Relaxed surfaces of Rb2Ba4TeMn5O18 (P-3m1)

Miller indices refer to the conventional cell with roughly a = 5.8 Å, c = 14.8 Å. A slab's termination, or an adsorbate's site, needn't be the most stable one. Unless it was free, the lattice is the bulk crystal's, which may come from another functional.

A (10-10) slab (16 Ba, 20 Mn, 72 O, 8 Rb and 4 Te atoms), relaxed in r2SCAN+U with the first 60 atoms held:
120
Lattice="5.8037 0 0 0 14.7937 0 0 0 34.3253" pbc="T T F"
Rb 2.902 1.284 12.975
Ba 2.902 6.189 12.975
Ba 2.902 11.216 12.975
O 0 1.272 13.186
O 0 6.188 13.178
O 0 11.035 13.196
O 1.259 3.759 13.923
O 4.544 3.759 13.923
O 1.275 8.605 13.914
O 4.529 8.605 13.914
O 1.268 13.522 13.918
O 4.536 13.522 13.918
Mn 0 12.199 14.65
Te 0 0 14.65
Mn 0 2.595 14.65
Mn 0 4.994 14.65
Mn 0 7.397 14.65
Mn 0 9.8 14.65
O 1.268 1.272 15.382
O 4.536 1.272 15.382
O 1.275 6.189 15.386
O 4.529 6.189 15.386
O 1.259 11.035 15.377
O 4.544 11.035 15.377
O 0 3.759 16.105
O 0 8.605 16.122
O 0 13.522 16.114
Ba 2.902 3.578 16.325
Ba 2.902 8.604 16.325
Rb 2.902 13.509 16.325
Rb 0 1.284 18
Ba 0 6.189 18
Ba 0 11.216 18
O 2.902 1.272 18.211
O 2.902 6.188 18.203
O 2.902 11.035 18.221
O 1.643 3.758 18.948
O 4.161 3.758 18.948
O 1.627 8.605 18.939
O 4.177 8.605 18.939
O 1.634 13.522 18.943
O 4.17 13.522 18.943
Te 2.902 0 19.675
Mn 2.902 2.595 19.675
Mn 2.902 4.994 19.675
Mn 2.902 7.397 19.675
Mn 2.902 9.8 19.675
Mn 2.902 12.199 19.675
O 1.634 1.272 20.407
O 4.17 1.272 20.407
O 1.627 6.189 20.411
O 4.177 6.189 20.411
O 1.643 11.035 20.402
O 4.161 11.035 20.402
O 2.902 3.758 21.13
O 2.902 8.605 21.147
O 2.902 13.522 21.139
Rb 0 13.509 21.35
Ba 0 3.578 21.35
Ba 0 8.604 21.35
Rb 0 1.721 7.738
O 2.902 1.59 8.007
O 2.902 11.293 8.178
Ba 0 6.384 8.331
O 2.902 6.516 8.251
Ba 0 11.289 8.295
O 1.621 13.791 8.754
O 4.183 13.791 8.754
O 1.602 4.109 8.925
O 4.202 4.109 8.925
O 1.58 8.909 9.004
O 4.224 8.909 9.004
Te 2.902 0.294 9.424
Mn 2.902 2.902 9.516
Mn 2.902 12.517 9.556
Mn 2.902 5.282 9.65
Mn 2.902 7.72 9.682
Mn 2.902 10.1 9.65
O 1.628 1.565 10.189
O 4.176 1.565 10.189
O 1.631 6.492 10.434
O 4.173 6.492 10.434
O 1.646 11.374 10.353
O 4.158 11.374 10.353
O 2.902 13.896 10.949
O 2.902 3.976 11.06
O 2.902 8.955 11.168
Rb 0 13.787 11.241
Ba 0 3.572 11.309
Ba 0 8.704 11.403
Ba 2.902 6.09 22.922
Ba 2.902 11.222 23.016
Rb 2.902 1.007 23.083
O 0 5.84 23.157
O 0 10.82 23.265
O 0 0.899 23.376
O 1.271 8.303 23.891
O 4.533 8.303 23.891
O 1.256 3.422 23.971
O 4.548 3.422 23.971
O 1.274 13.23 24.136
O 4.529 13.23 24.136
Mn 0 7.075 24.643
Mn 0 4.695 24.675
Mn 0 9.513 24.675
Mn 0 2.279 24.769
Mn 0 11.893 24.81
Te 0 14.501 24.901
O 1.322 5.886 25.321
O 4.481 5.886 25.321
O 1.3 10.686 25.4
O 4.504 10.686 25.4
O 1.281 1.004 25.571
O 4.523 1.004 25.571
Ba 2.902 3.506 26.03
Ba 2.902 8.411 25.994
O 0 3.503 26.147
O 0 8.279 26.075
O 0 13.205 26.318
Rb 2.902 13.076 26.586

A (11-24) slab (24 Ba, 30 Mn, 108 O, 12 Rb and 6 Te atoms, net moment 2 μB), relaxed in r2SCAN+U with the first 64 atoms held:
180
Lattice="10.05 0 0 0.0001 18.8039 0 0 0 29.355" pbc="T T F"
O 0.736 17.622 12.239
O 9.318 8.274 12.273
O 5.761 17.404 12.516
O 4.293 8.048 12.56
O 1.454 1.517 12.736
Ba 3.35 10.871 12.699
Ba 6.7 1.659 12.848
Te 5.025 6.265 12.773
O 8.596 11.013 12.81
Mn 5.025 15.667 12.773
O 5.757 4.481 12.986
O 4.289 13.929 13.03
O 0.732 4.256 13.273
O 9.314 13.712 13.307
Mn 0 2.432 13.454
O 3.553 16.618 13.519
Ba 8.375 16.617 13.518
Rb 1.675 7.275 13.566
O 6.489 7.266 13.558
Mn 0 11.985 13.573
O 9.323 0.739 13.727
O 0.727 10.236 13.801
O 4.298 0.503 14.028
O 5.752 9.999 14.103
Rb 3.35 3.463 14.263
O 8.586 3.473 14.271
O 1.472 12.925 14.31
Ba 6.7 12.926 14.311
Mn 5.025 17.557 14.257
Mn 5.025 8.306 14.375
O 5.761 15.83 14.522
O 4.293 6.483 14.556
O 9.318 6.257 14.843
O 0.736 15.613 14.799
Ba 8.375 9.08 14.982
O 6.48 18.529 15.019
Te 0 4.474 15.056
O 3.571 9.222 15.093
Mn 0 13.876 15.056
Ba 1.675 18.672 15.131
O 0.732 2.69 15.269
O 9.314 12.138 15.313
O 5.757 2.465 15.556
O 4.289 11.921 15.59
Mn 5.025 0.641 15.737
O 1.464 5.474 15.841
Rb 6.7 5.484 15.849
Ba 3.35 14.825 15.801
O 8.578 14.826 15.802
Mn 5.025 10.194 15.856
O 4.298 17.752 16.01
O 5.752 8.445 16.084
O 9.323 17.515 16.311
O 0.727 8.208 16.386
Rb 8.375 1.672 16.546
Mn 0 15.766 16.54
O 3.561 1.682 16.554
Ba 1.675 11.134 16.594
O 6.497 11.134 16.593
Mn 0 6.515 16.658
O 9.318 4.691 16.839
O 0.736 14.039 16.805
O 4.293 4.466 17.126
O 5.761 13.822 17.082
Te 5.115 9.895 7.847
O 4.026 12.328 7.93
O 5.987 1.912 8.013
O 5.034 17.393 8.171
O 5.71 8.182 8.263
Mn 5.108 0.283 8.376
O 1.588 5.058 8.51
Ba 3.448 15.021 8.54
Ba 6.723 5.724 8.603
O 0.897 14.254 8.615
O 0.709 7.793 8.709
O 6.356 11.055 8.706
O 8.231 14.587 8.675
O 9.614 16.986 8.655
Rb 1.501 11.294 8.907
O 3.731 1.274 8.951
O 9.072 4.449 8.957
Mn 0.161 5.808 8.977
Mn 9.692 15.276 8.97
Ba 8.491 1.832 9.265
O 4.476 4.066 9.428
O 4.075 10.161 9.436
Mn 4.794 12.073 9.474
Mn 5.142 2.314 9.629
O 5.675 13.705 9.552
Rb 3.273 7.237 9.658
O 8.448 7.156 9.731
O 5.855 0.488 10.015
Ba 6.822 16.568 10.039
O 1.887 16.678 10.048
O 0.77 0.419 10.243
O 9.266 9.915 10.28
Te 9.946 8.091 10.39
Mn 0.298 17.389 10.398
O 6.568 3.275 10.49
Ba 8.053 12.544 10.487
O 3.466 12.928 10.514
Ba 1.842 3.533 10.631
O 0.61 6.245 10.734
O 9.551 15.61 10.716
O 5.777 6.069 10.996
O 4.335 15.54 11.041
Rb 6.597 9.138 11.114
O 8.633 18.359 11.141
Mn 5.092 4.203 11.158
O 1.411 9.064 11.201
Mn 5 13.728 11.291
Ba 3.305 18.487 11.341
O 4.354 2.529 11.39
O 5.631 11.983 11.42
O 9.315 2.299 11.737
O 0.726 11.797 11.817
Mn 10.032 0.502 11.945
O 3.588 5.258 11.937
Rb 8.388 5.363 12.072
Mn 10.048 10.09 12.074
O 6.514 14.678 12.055
Ba 1.736 14.765 12.116
Ba 3.321 7.182 17.133
O 1.449 16.758 17.317
Te 5.04 2.688 17.373
O 8.619 7.465 17.413
Mn 5.015 12.125 17.366
Ba 6.742 16.77 17.443
O 5.738 0.891 17.582
O 4.299 10.33 17.618
O 0.623 0.648 17.947
O 9.426 10.145 17.928
Ba 8.354 13.01 17.991
Rb 1.621 3.453 18.082
Mn 10.012 17.647 18.081
O 6.437 3.692 18.216
Mn 0.075 8.414 18.157
O 3.585 13.018 18.187
O 9.357 15.907 18.293
O 0.723 6.628 18.356
O 5.534 6.476 18.66
O 4.448 15.74 18.683
Ba 6.982 9.464 18.789
O 1.603 9.332 18.86
Mn 5.331 14.023 18.94
O 8.459 18.585 18.899
Mn 4.697 4.758 19.01
Rb 3.216 18.772 19.034
O 4.221 2.874 19.119
O 5.823 12.172 19.07
O 6.906 14.734 19.229
O 9.076 2.571 19.343
Ba 8.278 5.196 19.329
O 3.161 5.509 19.327
Ba 1.749 14.864 19.344
O 0.894 12.14 19.364
Te 9.86 0.872 19.737
Mn 0.162 10.289 19.701
O 9.513 8.581 19.909
O 0.578 17.891 19.912
Ba 3.42 11.014 20.038
Mn 5.426 6.867 20.39
O 8.772 11.303 20.363
Mn 4.605 16.057 20.441
Rb 6.425 1.279 20.468
O 1.326 1.886 20.45
O 5.401 5.159 20.741
O 6.921 7.468 20.667
O 4.214 7.986 20.676
O 4.686 14.323 20.708
O 5.784 17.194 20.656
Ba 1.633 6.854 20.797
O 3.121 16.58 20.873
Mn 0.107 12.276 21.012
Rb 8.405 16.194 21.106
O 0.125 4.708 21.234
Mn 0.038 2.944 21.343
O 0.982 10.653 21.341
O 0.176 13.924 21.326
O 9.181 1.202 21.526

A (11-24) slab (24 Ba, 30 Mn, 108 O, 12 Rb and 6 Te atoms), relaxed in r2SCAN+U with the first 64 atoms held:
180
Lattice="10.05 0 0 0.0001 18.8039 0 0 0 29.3708" pbc="T T F"
O 9.323 4.322 12.215
O 0.727 13.818 12.289
O 4.298 4.085 12.516
O 5.752 13.582 12.59
Mn 5.025 2.336 12.744
Rb 3.35 7.046 12.751
O 8.586 7.056 12.759
O 1.472 16.507 12.798
Ba 6.7 16.508 12.799
Mn 5.025 11.889 12.863
O 5.761 0.609 13.01
O 4.293 10.065 13.044
O 0.736 0.392 13.287
O 9.318 9.84 13.331
O 6.479 3.308 13.507
Te 0 8.056 13.544
Ba 8.375 12.662 13.469
Mn 0 17.458 13.544
Ba 1.675 3.45 13.618
O 3.571 12.804 13.581
O 0.732 6.273 13.757
O 9.314 15.721 13.801
O 5.757 6.047 14.044
O 4.289 15.503 14.078
Mn 5.025 4.223 14.225
O 1.464 9.057 14.329
Rb 6.7 9.067 14.337
Mn 5.025 13.776 14.344
Ba 3.35 18.408 14.289
O 8.578 18.409 14.29
O 4.298 2.53 14.498
O 5.752 12.027 14.572
O 9.323 2.294 14.799
O 0.727 11.791 14.873
Mn 0 0.545 15.027
O 3.561 5.264 15.042
Rb 8.375 5.254 15.034
Mn 0 10.098 15.146
Ba 1.675 14.717 15.082
O 6.497 14.716 15.081
O 9.318 8.274 15.327
O 0.736 17.622 15.293
O 4.293 8.048 15.614
O 5.761 17.404 15.57
O 1.454 1.517 15.79
Te 5.025 6.265 15.827
Ba 3.35 10.871 15.752
Mn 5.025 15.667 15.827
Ba 6.7 1.659 15.901
O 8.596 11.013 15.864
O 5.757 4.481 16.04
O 4.289 13.929 16.084
O 0.732 4.256 16.327
O 9.314 13.712 16.361
Mn 0 2.432 16.508
Rb 1.675 7.275 16.62
O 6.489 7.266 16.612
Mn 0 11.985 16.627
O 3.553 16.618 16.573
Ba 8.375 16.617 16.572
O 9.323 0.739 16.781
O 0.727 10.236 16.855
O 4.298 0.503 17.082
O 5.752 9.999 17.156
O 4.113 7.472 7.972
O 8.589 10.989 7.967
O 4.718 13.781 8.001
Rb 3.596 11.136 8.114
O 5.922 17.011 8.053
O 5.1 4.01 8.195
Mn 5.005 5.788 8.155
Mn 4.974 15.389 8.357
Ba 6.637 1.932 8.581
O 0.318 3.61 8.614
O 1.84 1.299 8.67
O 9.167 0.811 8.761
O 9.351 13.535 8.754
O 0.98 10.096 8.931
Te 9.987 11.636 8.92
Mn 0.357 1.92 8.984
O 6.344 6.765 9.012
O 3.635 16.373 9.064
Ba 1.712 7.402 9.336
Ba 8.338 16.565 9.304
O 5.668 9.685 9.45
O 4.441 0.261 9.51
Mn 4.909 7.74 9.619
Rb 6.723 12.632 9.639
O 1.458 12.705 9.642
Mn 5.132 17.344 9.703
Ba 3.255 3.426 10.013
O 5.804 15.494 9.99
O 8.11 3.386 10.093
O 4.092 6.158 10.093
Rb 8.26 8.758 10.051
O 9.266 5.897 10.241
O 0.762 15.443 10.322
Mn 9.72 4.069 10.382
O 3.486 8.909 10.479
Mn 0.036 13.728 10.482
O 6.595 18.27 10.535
Ba 1.938 18.169 10.582
O 0.491 2.298 10.713
O 9.338 11.88 10.707
O 5.732 2.183 11.013
O 1.379 5.04 11.1
O 4.276 11.672 11.056
Te 5.007 9.856 11.224
Ba 3.34 14.428 11.214
Mn 5.073 0.414 11.255
O 8.614 14.636 11.256
Ba 6.702 5.385 11.369
O 5.726 8.085 11.437
O 4.368 17.482 11.497
O 0.722 7.855 11.744
O 9.322 17.301 11.775
Mn 0.01 5.984 11.908
O 3.561 1.356 11.989
Rb 1.66 10.891 12.016
O 6.471 10.872 12.027
Mn 0.015 15.55 12.064
Ba 8.329 1.533 12.168
Ba 6.746 12.787 17.203
O 8.604 3.449 17.344
Mn 5.011 17.575 17.307
Rb 3.365 3.431 17.355
O 1.464 12.965 17.382
Mn 5.015 8.337 17.463
O 4.303 6.466 17.627
O 5.754 15.824 17.596
O 9.349 6.237 17.934
O 0.658 15.643 17.874
Ba 8.373 8.936 18.001
Te 0.018 4.465 18.147
Mn 10.003 13.907 18.116
O 6.461 18.489 18.115
Ba 1.685 18.696 18.156
O 0.749 2.649 18.315
O 3.647 9.281 18.271
O 9.343 12.138 18.358
O 5.737 2.441 18.664
O 4.533 12.022 18.658
O 8.481 14.855 18.837
Ba 3.088 14.956 18.789
Mn 4.989 0.593 18.888
O 1.539 5.413 18.892
Mn 5.355 10.252 18.989
O 4.263 17.681 19.049
O 5.81 8.424 19.13
Rb 6.815 5.563 19.322
O 0.933 8.164 19.278
O 6.965 10.936 19.278
Ba 1.77 10.896 19.357
O 9.271 17.631 19.381
O 3.567 1.616 19.729
Rb 8.352 1.689 19.732
Mn 9.944 15.781 19.668
Mn 0.116 6.581 19.752
O 9.407 4.636 19.921
O 0.585 14.06 19.861
Ba 3.313 6.918 20.035
Ba 6.738 16.561 20.067
O 1.391 16.753 20.307
O 4.044 4.225 20.44
O 8.731 7.557 20.359
Mn 4.667 12.401 20.387
Te 5.087 2.685 20.451
O 5.725 0.786 20.617
O 5.906 13.511 20.61
O 3.184 13.021 20.701
O 4.707 10.711 20.757
Ba 8.437 12.39 20.789
Mn 0.052 17.736 21.015
Mn 0.019 8.533 21.215
O 9.974 10.312 21.175
Rb 1.429 3.184 21.257
O 9.155 16.114 21.317
O 0.305 0.54 21.373
O 6.486 3.333 21.404
O 0.911 6.849 21.399

A (0001) slab (8 Ba, 10 Mn, 36 O, 4 Rb and 2 Te atoms), relaxed in r2SCAN+U with the first 22 atoms held:
60
Lattice="5.8037 0 0 0 10.05 0 0 0 30.6937" pbc="T T F"
Mn 0 0 12.944
Mn 2.902 5.025 12.944
O 0 1.472 14.138
Ba 2.902 1.675 14.14
O 1.627 4.289 14.139
O 4.177 4.289 14.139
O 2.902 6.497 14.138
Ba 0 6.7 14.14
O 1.275 9.314 14.139
O 4.529 9.314 14.139
Mn 0 0 15.347
Mn 2.902 5.025 15.347
O 1.275 0.736 16.555
O 4.529 0.736 16.555
Ba 0 3.35 16.554
O 2.902 3.553 16.555
O 1.627 5.761 16.555
O 4.177 5.761 16.555
Ba 2.902 8.375 16.554
O 0 8.578 16.555
Mn 0 0 17.75
Mn 2.902 5.025 17.75
Te 0 9.97 7.922
O 0 1.453 8.992
O 1.301 9.257 9.065
O 4.503 9.257 9.065
Rb 0 6.518 9.467
Rb 2.902 1.774 9.556
O 1.587 4.222 9.621
O 4.217 4.222 9.621
O 2.902 6.501 9.669
Mn 2.902 4.95 10.299
Mn 0 10.03 10.529
O 1.241 0.699 11.641
O 4.563 0.699 11.641
O 0 8.605 11.652
Ba 0 3.525 11.823
O 2.902 3.581 11.785
O 1.616 5.768 11.834
O 4.188 5.768 11.834
Ba 2.902 8.161 11.751
O 0 1.501 18.805
Ba 2.902 1.487 18.882
Ba 0 6.849 18.904
O 1.241 9.272 18.903
O 4.562 9.272 18.903
O 1.66 4.316 19.038
O 4.144 4.316 19.038
O 2.902 6.455 19.069
Mn 2.902 5.002 20.166
Mn 0 9.918 20.404
O 1.327 0.638 21.013
O 4.477 0.638 21.013
Rb 0 3.117 21.061
O 0 8.431 21.14
Rb 2.902 8.436 21.296
O 2.902 3.452 21.618
O 1.603 5.701 21.664
O 4.201 5.701 21.664
Te 2.902 4.929 22.769

A (01-14) slab (16 Ba, 20 Mn, 72 O, 8 Rb and 4 Te atoms, net moment 2 μB), relaxed in r2SCAN+U with the first 44 atoms held:
120
Lattice="5.8037 0 0 0 24.9572 0 0 0 27.8146" pbc="T T F"
O 1.627 24.496 11.859
O 4.177 24.496 11.859
O 1.275 3.833 12.018
O 4.529 3.833 12.018
Ba 0 8.671 12.338
O 2.902 12.566 12.342
Mn 2.902 23.195 12.385
Mn 2.902 10.603 12.539
Rb 0 12.728 12.477
O 2.902 8.742 12.614
O 1.268 17.532 12.838
O 4.536 17.532 12.838
O 1.643 21.878 12.949
O 4.161 21.878 12.949
O 0 5.611 13.327
Ba 2.902 1.645 13.407
Mn 0 3.709 13.428
Ba 2.902 5.774 13.448
Te 0 16.188 13.428
O 0 1.808 13.529
O 1.643 10.499 13.907
O 4.161 10.499 13.907
O 1.268 14.844 14.018
O 4.536 14.844 14.018
O 2.902 23.634 14.242
Mn 2.902 21.773 14.317
Rb 0 19.648 14.379
Mn 2.902 9.181 14.471
O 2.902 19.81 14.514
Ba 0 23.705 14.518
O 1.275 3.586 14.837
O 4.529 3.586 14.837
O 1.627 7.88 14.997
O 4.177 7.88 14.997
Ba 2.902 12.718 15.316
O 0 16.613 15.32
Mn 0 2.285 15.363
Mn 0 14.65 15.518
Rb 2.902 16.775 15.455
O 0 12.789 15.593
O 1.634 21.579 15.816
O 4.17 21.579 15.816
O 1.259 0.967 15.927
O 4.544 0.967 15.927
O 2.407 14.945 7.522
O 2.908 2.601 7.775
Mn 2.742 13.389 8.127
O 4.457 6.488 8.16
O 0.656 19.579 8.167
O 1.277 6.43 8.319
Mn 2.894 1.175 8.591
Rb 5.797 10.816 8.627
O 2.915 11.461 8.555
Ba 0.196 15.549 8.825
O 1.599 24.911 9.09
O 4.171 24.896 9.086
Mn 5.699 6.629 9.167
Mn 5.461 19.378 9.379
O 4.312 20.571 9.485
Ba 2.906 4.616 9.645
O 5.776 8.256 9.588
Rb 2.849 8.409 9.606
O 0.05 4.754 9.678
O 1.558 13.315 9.735
O 4.18 13.402 9.734
O 4.757 17.786 9.82
O 1.54 17.36 10.143
Ba 5.706 22.797 10.187
O 2.893 1.695 10.355
Te 2.932 12.091 10.396
Mn 2.877 24.649 10.446
O 2.868 22.796 10.554
Ba 5.791 1.723 10.707
O 4.639 6.473 10.879
O 1.654 10.765 11.042
O 4.191 10.771 11.053
O 0.292 19.511 11.073
O 1.435 6.409 11.175
Mn 0.219 17.644 11.219
Mn 0.082 5.239 11.461
Rb 2.954 15.431 11.551
O 0.016 15.678 11.569
Ba 2.965 19.523 11.614
Ba 0.036 5.92 16.218
Ba 0.047 9.915 16.204
O 2.876 9.73 16.284
Te 2.921 20.239 16.443
Mn 3.093 7.848 16.515
O 3.175 5.922 16.82
O 4.535 14.525 16.891
O 1.264 14.597 16.871
O 1.619 18.814 16.92
O 5.802 2.863 17.145
Ba 2.857 3.041 17.114
O 4.181 18.948 17.063
Mn 5.757 0.965 17.358
Mn 0.056 13.234 17.511
Rb 2.901 23.72 17.473
O 4.465 8.135 17.604
O 1.771 7.729 17.913
O 1.489 12.1 17.973
Ba 5.659 16.976 17.986
O 4.637 11.912 18.142
O 2.734 20.669 18.291
O 1.414 4.956 18.483
Mn 2.493 6.215 18.494
Mn 2.538 18.594 18.535
O 3.024 16.887 18.62
O 4.338 0.939 18.702
O 1.038 0.329 18.845
Rb 5.721 20.983 18.775
Ba 2.927 14.299 18.924
Ba 3.12 9.742 19.113
O 0.096 13.839 19.301
Mn 0.251 11.903 19.509
O 1.226 18.592 19.597
O 3.392 6.335 19.801
O 4.948 23.403 19.88
Te 5.402 0.184 20.094
O 0.577 10.329 20.094
